Relaxed crystal structures

Ta2NbWCo2 (Fmm2), relaxed in r2SCAN:
{"group": "Fmm2", "cell": {"a": 4.911, "b": 8.613, "c": 8.491}, "sites": [["Ta", "8c", 0, 0.1611, 0], ["Nb", "4a", 0, 0, 0.3416], ["W", "4a", 0, 0, 0.6612], ["Co", "8b", 0.25, 0.25, 0.2495]]}

Ta2ReCo (Fm-3m), no spin, relaxed in r2SCAN:
{"group": "Fm-3m", "cell": {"a": 6.248}, "sites": [["Ta", "8c", 0.25, 0.25, 0.25], ["Re", "4a", 0, 0, 0], ["Co", "4b", 0.5, 0.5, 0.5]]}

TaOs (P4/mmm), relaxed in r2SCAN:
{"group": "P4/mmm", "cell": {"a": 3.047, "c": 3.446}, "sites": [["Ta", "1a", 0, 0, 0], ["Os", "1d", 0.5, 0.5, 0.5]]}

Ta2PdSe (C2/m), relaxed in r2SCAN:
{"group": "C2/m", "cell": {"a": 9.18, "b": 3.171, "c": 9.876, "beta": 105.61}, "sites": [["Pd", "4i", 0.1624, 0, 0.0683], ["Ta", "4i", 0.4708, 0, 0.1695], ["Ta", "4i", 0.8038, 0, 0.3163], ["Se", "4i", 0.1047, 0, 0.392]]}

LiTaPt2 (C2/m), relaxed in r2SCAN:
{"group": "C2/m", "cell": {"a": 9.227, "b": 2.883, "c": 14.207, "beta": 106.42}, "sites": [["Ta", "2a", 0, 0, 0], ["Pt", "4i", 0.7616, 0, 0.0872], ["Pt", "4i", 0.5307, 0, 0.1773], ["Ta", "4i", 0.2884, 0, 0.2557], ["Pt", "4i", 0.0411, 0, 0.3529], ["Li", "4i", 0.7777, 0, 0.4315], ["Li", "2d", 0.5, 0, 0.5]]}

LiTaPd2 (C2/m), relaxed in r2SCAN:
{"group": "C2/m", "cell": {"a": 9.131, "b": 2.862, "c": 14.472, "beta": 103.46}, "sites": [["Ta", "2a", 0, 0, 0], ["Pd", "4i", 0.7563, 0, 0.0834], ["Pd", "4i", 0.5154, 0, 0.1707], ["Ta", "4i", 0.2697, 0, 0.2476], ["Pd", "4i", 0.021, 0, 0.3407], ["Li", "4i", 0.7554, 0, 0.4185], ["Li", "2d", 0.5, 0, 0.5]]}

LiTaPd2 (C2/m), no spin, relaxed in r2SCAN:
{"group": "C2/m", "cell": {"a": 9.308, "b": 2.895, "c": 14.078, "beta": 102.45}, "sites": [["Ta", "2a", 0, 0, 0], ["Pd", "4i", 0.7548, 0, 0.084], ["Ta", "4i", 0.5159, 0, 0.1821], ["Pd", "4i", 0.2649, 0, 0.2535], ["Pd", "4i", 0.0138, 0, 0.3466], ["Li", "4i", 0.7504, 0, 0.4038], ["Li", "2d", 0.5, 0, 0.5]]}

LiTa2WAu2 (C2/m), relaxed in r2SCAN:
{"group": "C2/m", "cell": {"a": 10.367, "b": 3.247, "c": 12.454, "beta": 107.98}, "sites": [["W", "4i", 0.1657, 0, 0.0405], ["Ta", "4i", 0.4952, 0, 0.1271], ["Ta", "4i", 0.8195, 0, 0.2083], ["Au", "4i", 0.1669, 0, 0.3054], ["Au", "4i", 0.4783, 0, 0.3814], ["Li", "4i", 0.8377, 0, 0.4698]]}

LiTaPd2 (C2/m), no spin, relaxed in r2SCAN:
{"group": "C2/m", "cell": {"a": 9.395, "b": 2.922, "c": 9.151, "beta": 107.65}, "sites": [["Ta", "4i", 0.8761, 0, 0.0892], ["Pd", "4i", 0.6345, 0, 0.1883], ["Pd", "4i", 0.3971, 0, 0.3449], ["Li", "4i", 0.1325, 0, 0.4236]]}

Li3Ta3Pd2Pt4 (Cm), relaxed in r2SCAN:
{"group": "Cm", "cell": {"a": 9.412, "b": 2.882, "c": 13.91, "beta": 105.36}, "sites": [["Pt", "2a", 0.965, 0, 0.648], ["Pd", "2a", 0.7186, 0, 0.733], ["Ta", "2a", 0.4696, 0, 0.8148], ["Pd", "2a", 0.2271, 0, 0.9027], ["Pt", "2a", -0.0087, 0, -0.0023], ["Ta", "2a", 0.7495, 0, 0.0719], ["Ta", "2a", 0.5088, 0, 0.1867], ["Pt", "2a", 0.2614, 0, 0.2507], ["Pt", "2a", 0.0168, 0, 0.3543], ["Li", "2a", 0.7541, 0, 0.4088], ["Li", "2a", 0.4933, 0, 0.5022], ["Li", "2a", 0.2308, 0, 0.5827]]}

LiTaPt2 (Cm), relaxed in r2SCAN:
{"group": "Cm", "cell": {"a": 9.436, "b": 2.869, "c": 13.975, "beta": 105.44}, "sites": [["Pt", "2a", 0.963, 0, 0.645], ["Pt", "2a", 0.7177, 0, 0.7305], ["Ta", "2a", 0.4678, 0, 0.8132], ["Pt", "2a", 0.2232, 0, 0.9039], ["Pt", "2a", 0.9901, 0, 1.0002], ["Ta", "2a", 0.7485, 0, 0.0723], ["Ta", "2a", 0.5109, 0, 0.1877], ["Pt", "2a", 0.2637, 0, 0.2514], ["Pt", "2a", 0.0186, 0, 0.3545], ["Li", "2a", 0.7566, 0, 0.4094], ["Li", "2a", 0.4951, 0, 0.5017], ["Li", "2a", 0.2292, 0, 0.5807]]}

MgTaIrPt (Cm), relaxed in r2SCAN:
{"group": "Cm", "cell": {"a": 9.482, "b": 2.887, "c": 14.629, "beta": 100.66}, "sites": [["Pt", "2a", 0.997, 0, 0.663], ["Pt", "2a", 0.7475, 0, 0.7549], ["Ta", "2a", 0.4851, 0, 0.8338], ["Ir", "2a", 0.2212, 0, 0.9118], ["Ir", "2a", -0.0331, 0, 0.0027], ["Ta", "2a", 0.713, 0, 0.0621], ["Ta", "2a", 0.4909, 0, 0.1729], ["Ir", "2a", 0.2374, 0, 0.2248], ["Pt", "2a", -0.0219, 0, 0.3352], ["Mg", "2a", 0.7177, 0, 0.3838], ["Mg", "2a", 0.4883, 0, 0.4992], ["Mg", "2a", 0.2576, 0, 0.6053]]}
